Relaxed structures: Ca2YCu4Ge4

In Ca2YCu4Ge4, one Ca atom in 6 was replaced by Sr, La or Hf. All runs used one cell of 33 atoms, in which the atoms and the lattice relaxed.

Ca2YCu4Ge4 (C2/m), relaxed in r2SCAN:
{"group": "C2/m", "cell": {"a": 7.904, "b": 13.838, "c": 4.234, "beta": 122.38}, "sites": [["Ca", "4g", 0, 0.3716, 0], ["Cu", "8j", 0.1867, 0.1698, 0.1862], ["Ge", "4h", 0, 0.2181, 0.5], ["Ge", "4i", 0.1911, 0.5, 0.6911], ["Y", "2c", 0, 0, 0.5]]}

Ca2YCu4Ge4 (C2/m), relaxed in PBEsol:
{"group": "C2/m", "cell": {"a": 7.845, "b": 13.693, "c": 4.198, "beta": 122.35}, "sites": [["Ca", "4g", 0, 0.3721, 0], ["Cu", "8j", 0.1873, 0.1703, 0.1868], ["Ge", "4h", 0, 0.2185, 0.5], ["Ge", "4i", 0.1926, 0.5, 0.6927], ["Y", "2c", 0, 0, 0.5]]}

Ca2YCu4Ge4 (C2/m), relaxed in HSE06:
{"group": "C2/m", "cell": {"a": 7.941, "b": 13.964, "c": 4.255, "beta": 122.36}, "sites": [["Ca", "4g", 0, 0.3713, 0], ["Cu", "8j", 0.188, 0.1701, 0.1871], ["Ge", "4h", 0, 0.2164, 0.5], ["Ge", "4i", 0.19, 0.5, 0.6902], ["Y", "2c", 0, 0, 0.5]]}

Ca2YCu4Ge4 (C2/m), relaxed in HSE12s:
{"group": "C2/m", "cell": {"a": 7.945, "b": 14.046, "c": 4.268, "beta": 122.43}, "sites": [["Ca", "4g", 0, 0.3706, 0], ["Cu", "8j", 0.1884, 0.1698, 0.1874], ["Ge", "4h", 0, 0.2151, 0.5], ["Ge", "4i", 0.1889, 0.5, 0.6891], ["Y", "2c", 0, 0, 0.5]]}

Sr substituting for Ca in Ca2YCu4Ge4 (C2/m), 1 in 6, relaxed in r2SCAN:
33
Lattice="-4.2595 -6.6794 0 2.1297 3.3397 6.963 -8.5199 6.68 0" pbc="T T T"
Ge -4.224 -4.617 0.038
Ge -8.555 -2.062 0.038
Ge -4.224 -2.055 0.005
Y -10.65 0.001 0.004
Y -6.407 -0.003 0
Y -2.113 0.003 0
Ge -4.296 2.056 0.005
Ca -6.39 -3.339 1.804
Ca -6.409 3.319 1.801
Ca -10.631 3.361 1.801
Cu -4.253 -1.234 2.312
Cu -8.543 1.23 2.339
Cu -4.266 1.235 2.312
Cu -8.497 5.45 2.339
Cu -8.541 -1.271 2.395
Cu 0.021 1.271 2.395
Ge -6.427 0.004 3.005
Ge -2.092 -0.004 3.005
Ge -6.39 6.68 3.038
Ge -4.249 -3.302 3.927
Ge -8.52 3.34 3.929
Ge -4.271 3.303 3.927
Cu -2.088 -2.124 4.635
Cu -10.659 2.079 4.586
Cu -6.432 2.125 4.635
Cu -2.068 2.106 4.602
Cu -6.381 4.602 4.586
Cu -2.192 4.574 4.602
Sr -4.26 0 5.16
Ca -8.518 6.67 5.173
Ca -4.263 6.69 5.173
Ge -6.394 5.405 6.954
Ge -6.386 7.955 6.954

Sr substituting for Ca in Ca2YCu4Ge4 (C2/m), 1 in 6, relaxed in PBEsol:
33
Lattice="-4.2236 -6.6283 0 2.1118 3.3142 6.8864 -8.4492 6.6295 0" pbc="T T T"
Ge -4.19 -4.592 0.037
Ge -8.483 -2.035 0.037
Ge -4.19 -2.028 0.003
Y -10.561 0.001 0.002
Y -6.353 -0.003 0.001
Y -2.095 0.004 0.001
Ge -4.259 2.028 0.003
Ca -6.336 -3.314 1.774
Ca -10.544 3.337 1.773
Ca -6.354 3.293 1.773
Cu -4.22 -1.229 2.298
Cu -8.472 1.228 2.322
Cu -4.228 1.23 2.298
Cu -8.426 5.403 2.322
Cu -8.468 -1.266 2.378
Cu 0.02 1.266 2.378
Ge -6.37 0.006 2.982
Ge -2.079 -0.005 2.982
Ge -6.337 6.629 3.008
Ge -4.214 -3.271 3.879
Ge -8.449 3.315 3.878
Ge -4.235 3.272 3.879
Cu -10.57 2.062 4.528
Cu -2.053 2.083 4.541
Cu -2.172 4.546 4.541
Cu -6.327 4.568 4.528
Cu -2.072 -2.097 4.574
Cu -6.377 2.098 4.574
Sr -4.224 0 5.115
Ca -8.446 6.62 5.124
Ca -4.228 6.638 5.124
Ge -6.341 5.352 6.876
Ge -6.334 7.906 6.876

Sr substituting for Ca in Ca2YCu4Ge4 (C2/m), 1 in 6, relaxed in HSE06:
33
Lattice="-4.2818 -6.7107 0 2.1409 3.3553 7.0272 -8.5583 6.7073 0" pbc="T T T"
Ge -4.248 -4.631 0.036
Ge -8.594 -2.082 0.036
Ge -4.246 -2.076 0.006
Y -10.7 -0.003 0.002
Y -6.434 -0.004 0.003
Y -2.126 0.001 0.003
Ge -4.314 2.073 0.006
Ca -6.421 -3.356 1.824
Ca -6.438 3.335 1.821
Ca -10.681 3.37 1.821
Cu -4.272 -1.253 2.343
Cu -4.288 1.251 2.343
Cu -8.579 -1.289 2.421
Cu -8.581 1.242 2.363
Cu 0.019 1.287 2.421
Cu -8.537 5.463 2.363
Ge -6.451 0.002 3.011
Ge -2.109 -0.004 3.011
Ge -6.418 6.708 3.037
Ge -4.271 -3.322 3.991
Ge -4.289 3.319 3.991
Ge -8.559 3.353 3.99
Cu -10.707 2.077 4.625
Cu -2.082 2.104 4.641
Cu -6.411 4.629 4.625
Cu -2.196 4.604 4.641
Cu -2.103 -2.121 4.668
Cu -6.457 2.119 4.668
Sr -4.28 -0.001 5.207
Ca -8.556 6.699 5.216
Ca -4.28 6.717 5.216
Ge -6.423 5.435 7.017
Ge -6.414 7.98 7.017

Sr substituting for Ca in Ca2YCu4Ge4 (C2/m), 1 in 6, relaxed in HSE12s:
33
Lattice="-4.2958 -6.7071 0 2.1479 3.3535 7.0696 -8.5838 6.7021 0" pbc="T T T"
Ge -4.263 -4.621 0.036
Ge -8.62 -2.09 0.036
Ge -4.26 -2.083 0.006
Y -10.733 -0.004 0.002
Y -6.454 -0.004 0.002
Y -2.133 0.001 0.002
Ge -4.326 2.08 0.006
Ca -6.441 -3.355 1.845
Ca -6.457 3.331 1.843
Ca -10.713 3.367 1.843
Cu -8.604 -1.293 2.431
Cu -4.284 -1.257 2.352
Cu -8.609 1.241 2.371
Cu -4.302 1.253 2.352
Cu 0.017 1.29 2.431
Cu -8.561 5.458 2.371
Ge -6.471 0.001 3.011
Ge -2.116 -0.004 3.011
Ge -6.437 6.703 3.036
Ge -4.285 -3.323 4.033
Ge -8.585 3.349 4.033
Ge -4.302 3.32 4.033
Cu -2.112 -2.12 4.703
Cu -10.737 2.069 4.657
Cu -6.474 2.117 4.703
Cu -2.089 2.1 4.674
Cu -6.433 4.629 4.657
Cu -2.202 4.604 4.674
Sr -4.293 -0.002 5.226
Ca -8.582 6.694 5.236
Ca -4.293 6.712 5.236
Ge -6.442 5.439 7.06
Ge -6.432 7.967 7.06

La substituting for Ca in Ca2YCu4Ge4 (C2/m), 1 in 6, relaxed in r2SCAN:
33
Lattice="-4.2529 -6.6701 0 2.1265 3.335 6.9905 -8.5089 6.672 0" pbc="T T T"
Ge -4.23 -4.603 0.039
Ge -8.531 -2.066 0.039
Ge -4.236 -2.055 0
Y -10.635 0.002 0.006
Y -6.403 0.003 0.012
Y -2.104 -0.002 0.012
Ge -4.272 2.056 0
Ca -6.38 -3.334 1.832
Ca -6.401 3.308 1.817
Ca -10.616 3.365 1.817
Cu -4.252 -1.228 2.298
Cu -8.541 1.222 2.33
Cu -4.256 1.23 2.298
Cu -8.476 5.451 2.33
Cu -8.542 -1.281 2.405
Cu 0.034 1.283 2.405
Ge -6.426 0.005 3.012
Ge -2.082 -0.004 3.012
Ge -6.382 6.672 3.044
Ge -4.243 -3.278 3.956
Ge -8.508 3.337 3.951
Ge -4.265 3.28 3.956
Cu -10.646 2.072 4.602
Cu -2.066 2.104 4.635
Cu -6.37 4.601 4.602
Cu -2.189 4.567 4.635
Cu -2.082 -2.126 4.678
Cu -6.426 2.127 4.678
La -4.254 0.001 5.149
Ca -8.511 6.664 5.185
Ca -4.253 6.68 5.185
Ge -6.389 5.402 6.974
Ge -6.375 7.942 6.974

La substituting for Ca in Ca2YCu4Ge4 (C2/m), 1 in 6, relaxed in PBEsol:
33
Lattice="-4.2184 -6.6151 0 2.1092 3.3076 6.9129 -8.4404 6.6175 0" pbc="T T T"
Ge -4.197 -4.576 0.039
Ge -8.461 -2.038 0.039
Y -10.549 0.002 0.004
Y -6.352 0.001 0.012
Y -2.087 0 0.012
Ca -6.329 -3.307 1.8
Ca -2.09 -3.278 1.787
Ca -6.349 3.279 1.787
Cu -4.219 -1.223 2.286
Cu -8.472 1.219 2.313
Cu -4.22 1.224 2.286
Cu -8.408 5.4 2.313
Cu -8.472 -1.277 2.389
Cu 0.033 1.279 2.389
Ge -6.373 0.008 2.989
Ge -2.066 -0.006 2.989
Ge -6.331 6.617 3.015
Ge -4.209 -3.244 3.908
Ge -4.23 3.245 3.908
Ge -8.44 3.31 3.898
Cu -10.562 2.056 4.543
Cu -6.318 4.563 4.543
Cu -2.066 -2.094 4.613
Cu -6.373 2.095 4.613
Cu -2.051 2.078 4.569
Cu -2.17 4.538 4.569
La -4.22 0.001 5.105
Ca -8.442 6.611 5.136
Ca -4.22 6.623 5.136
Ge -2.094 1.283 6.912
Ge -6.339 5.345 6.895
Ge -2.127 5.333 6.912
Ge -6.322 7.889 6.895

La substituting for Ca in Ca2YCu4Ge4 (C2/m), 1 in 6, relaxed in HSE06:
33
Lattice="-4.2716 -6.7006 0 2.1358 3.3503 7.0495 -8.5447 6.7015 0" pbc="T T T"
Ge -4.254 -4.615 0.032
Ge -8.562 -2.085 0.032
Y -10.68 0.001 0.006
Y -6.432 0.002 0.016
Y -2.112 -0.001 0.016
Ca -6.425 3.327 1.834
Ca -10.664 3.375 1.834
Ca -6.408 -3.35 1.852
Cu -4.265 -1.245 2.321
Cu -4.279 1.246 2.321
Cu -8.571 -1.298 2.431
Cu -8.574 1.237 2.358
Cu 0.027 1.299 2.431
Cu -8.515 5.466 2.358
Ge -6.438 0.001 3.024
Ge -2.106 0 3.024
Ge -6.409 6.701 3.043
Ge -4.264 -3.288 4.015
Ge -4.28 3.289 4.015
Ge -8.544 3.351 4.007
Cu -10.69 2.071 4.634
Cu -6.399 4.631 4.634
Cu -2.093 -2.124 4.707
Cu -6.451 2.125 4.707
Cu -2.072 2.103 4.669
Cu -2.2 4.598 4.669
La -4.272 0 5.196
Ca -8.547 6.695 5.224
Ca -4.27 6.708 5.224
Ge -2.123 1.278 7.047
Ge -6.416 5.432 7.033
Ge -2.149 5.423 7.047
Ge -6.401 7.97 7.033

La substituting for Ca in Ca2YCu4Ge4 (C2/m), 1 in 6, relaxed in HSE12s:
33
Lattice="-4.2843 -6.704 0 2.1422 3.352 7.0821 -8.5691 6.7042 0" pbc="T T T"
Ge -4.267 -4.612 0.03
Ge -8.586 -2.092 0.03
Y -10.711 0 0.008
Y -6.451 0.001 0.015
Y -2.118 -0.001 0.015
Ca -2.127 -3.329 1.848
Ca -6.442 3.33 1.848
Ca -6.427 -3.352 1.866
Cu -4.276 -1.25 2.33
Cu -4.293 1.25 2.33
Cu -8.592 -1.301 2.44
Cu -8.596 1.24 2.371
Cu 0.023 1.301 2.44
Cu -8.542 5.464 2.371
Ge -6.453 -0.002 3.025
Ge -2.116 0.002 3.025
Ge -6.427 6.704 3.043
Ge -4.277 -3.29 4.048
Ge -4.292 3.29 4.048
Ge -8.569 3.352 4.041
Cu -2.098 -2.125 4.728
Cu -10.719 2.068 4.657
Cu -6.471 2.125 4.728
Cu -2.075 2.102 4.69
Cu -6.419 4.637 4.657
Cu -2.21 4.602 4.69
La -4.284 0 5.215
Ca -8.571 6.698 5.242
Ca -4.283 6.71 5.242
Ge -2.13 1.273 7.078
Ge -6.435 5.44 7.068
Ge -2.154 5.431 7.078
Ge -6.419 7.968 7.068

Hf substituting for Ca in Ca2YCu4Ge4 (C2/m), 1 in 6, relaxed in r2SCAN:
33
Lattice="-4.1736 -6.6535 0 2.0868 3.3268 6.9014 -8.3614 6.6625 0" pbc="T T T"
Y -6.254 0.022 0.004
Y -2.102 -0.016 0.004
Ge -8.361 2.069 0.011
Ge -8.357 4.6 0.011
Ca -2.115 -3.351 1.771
Ca -6.265 -3.324 1.797
Ca -6.242 3.357 1.771
Cu -8.327 -1.201 2.27
Cu -0.03 1.207 2.27
Cu -4.191 -1.265 2.41
Cu -8.354 1.273 2.362
Cu -4.165 1.271 2.41
Cu -8.364 5.395 2.362
Ge -6.222 0.003 3.034
Ge -2.134 0.003 3.034
Ge -6.272 6.661 2.998
Ge -4.191 -3.411 3.904
Ge -8.359 3.334 3.902
Ge -4.166 3.417 3.904
Cu -2.188 -2.041 4.534
Cu -6.169 2.047 4.534
Cu -10.417 2.117 4.598
Cu -2.204 2.063 4.579
Cu -6.302 4.551 4.598
Cu -1.979 4.596 4.579
Hf -4.178 0.003 5.105
Ca -0.006 0.017 5.111
Ca -4.177 6.642 5.111
Ge -2.164 -1.249 6.836
Ge -6.192 1.255 6.836
Ge -2.156 1.255 6.887
Y -8.359 3.334 6.9
Ge -2.027 5.404 6.887

Hf substituting for Ca in Ca2YCu4Ge4 (C2/m), 1 in 6, relaxed in PBEsol:
33
Lattice="-4.1421 -6.6049 0 2.0711 3.3024 6.8294 -8.2964 6.6126 0" pbc="T T T"
Y -10.365 0.006 0
Y -6.205 0.022 0.005
Y -2.088 -0.017 0.005
Ge -8.295 2.041 0.01
Ge -8.294 4.577 0.01
Ca -2.098 -3.328 1.743
Ca -6.195 3.333 1.743
Ca -6.217 -3.3 1.771
Cu -8.265 -1.197 2.253
Cu -0.027 1.203 2.253
Cu -8.283 1.267 2.344
Cu -8.306 5.351 2.344
Cu -4.156 -1.261 2.384
Cu -4.137 1.266 2.384
Ge -6.178 -0.002 3.007
Ge -2.114 0.007 3.007
Ge -6.223 6.611 2.975
Ge -4.158 -3.39 3.858
Ge -8.294 3.309 3.857
Ge -4.134 3.395 3.858
Cu -2.164 -2.03 4.477
Cu -6.129 2.035 4.477
Cu -2.182 2.048 4.527
Cu -10.338 2.089 4.537
Cu -6.251 4.529 4.537
Cu -1.968 4.562 4.527
Hf -4.146 0.003 5.066
Ca -0.009 0.014 5.068
Ca -4.142 6.596 5.068
Ge -2.146 -1.256 6.768
Ge -6.147 1.261 6.768
Ge -2.138 1.256 6.82
Ge -2.012 5.354 6.82

Hf substituting for Ca in Ca2YCu4Ge4 (C2/m), 1 in 6, relaxed in HSE06:
33
Lattice="-4.1928 -6.6865 0 2.0964 3.3433 6.954 -8.4006 6.6959 0" pbc="T T T"
Y -10.495 0.008 0.002
Y -6.287 0.023 0.006
Y -2.109 -0.017 0.006
Ge -8.401 2.085 0.012
Ge -8.395 4.618 0.012
Ca -2.128 -3.367 1.787
Ca -6.294 -3.34 1.818
Ca -6.268 3.373 1.787
Cu -8.361 -1.22 2.302
Cu -0.035 1.226 2.302
Cu -4.211 -1.274 2.399
Cu -8.387 1.287 2.39
Cu -4.185 1.28 2.399
Cu -8.409 5.415 2.39
Ge -6.302 6.694 3.003
Ge -6.241 0.003 3.054
Ge -2.155 0.003 3.054
Ge -4.21 -3.4 3.955
Ge -8.398 3.351 3.956
Ge -4.185 3.406 3.955
Cu -2.178 -2.053 4.573
Cu -10.47 2.113 4.622
Cu -6.218 2.059 4.573
Cu -2.192 2.069 4.61
Cu -6.326 4.589 4.622
Cu -2.011 4.624 4.61
Hf -4.198 0.003 5.137
Ca -0.005 0.014 5.15
Ca -4.197 6.679 5.15
Ge -2.185 -1.248 6.886
Ge -6.211 1.254 6.886
Ge -2.176 1.254 6.929
Ge -2.027 5.439 6.929

Hf substituting for Ca in Ca2YCu4Ge4 (C2/m), 1 in 6, relaxed in HSE12s:
33
Lattice="-4.2042 -6.6905 0 2.1021 3.3453 6.979 -8.4227 6.6996 0" pbc="T T T"
Y -10.522 0.008 0.001
Y -6.3 0.02 0.008
Y -2.118 -0.014 0.008
Ge -8.421 2.089 0.011
Ge -8.419 4.617 0.011
Ca -2.135 -3.373 1.798
Ca -6.311 -3.342 1.828
Ca -6.283 3.379 1.798
Cu -8.378 -1.224 2.318
Cu -0.039 1.23 2.318
Cu -4.222 -1.275 2.398
Cu -8.404 1.291 2.4
Cu -4.196 1.282 2.398
Cu -8.437 5.415 2.4
Ge -6.318 6.698 3.002
Ge -6.251 0.004 3.063
Ge -2.167 0.002 3.063
Ge -4.222 -3.387 3.982
Ge -8.42 3.353 3.982
Ge -4.195 3.393 3.982
Cu -2.174 -2.056 4.59
Cu -10.504 2.108 4.635
Cu -6.244 2.062 4.59
Cu -2.185 2.068 4.623
Cu -6.336 4.598 4.635
Cu -2.029 4.629 4.623
Hf -4.209 0.003 5.154
Ca -0.004 0.008 5.165
Ca -4.209 6.688 5.165
Ge -2.194 -1.247 6.91
Ge -2.182 1.248 6.948
Ge -6.224 1.253 6.91
Ge -2.031 5.448 6.948
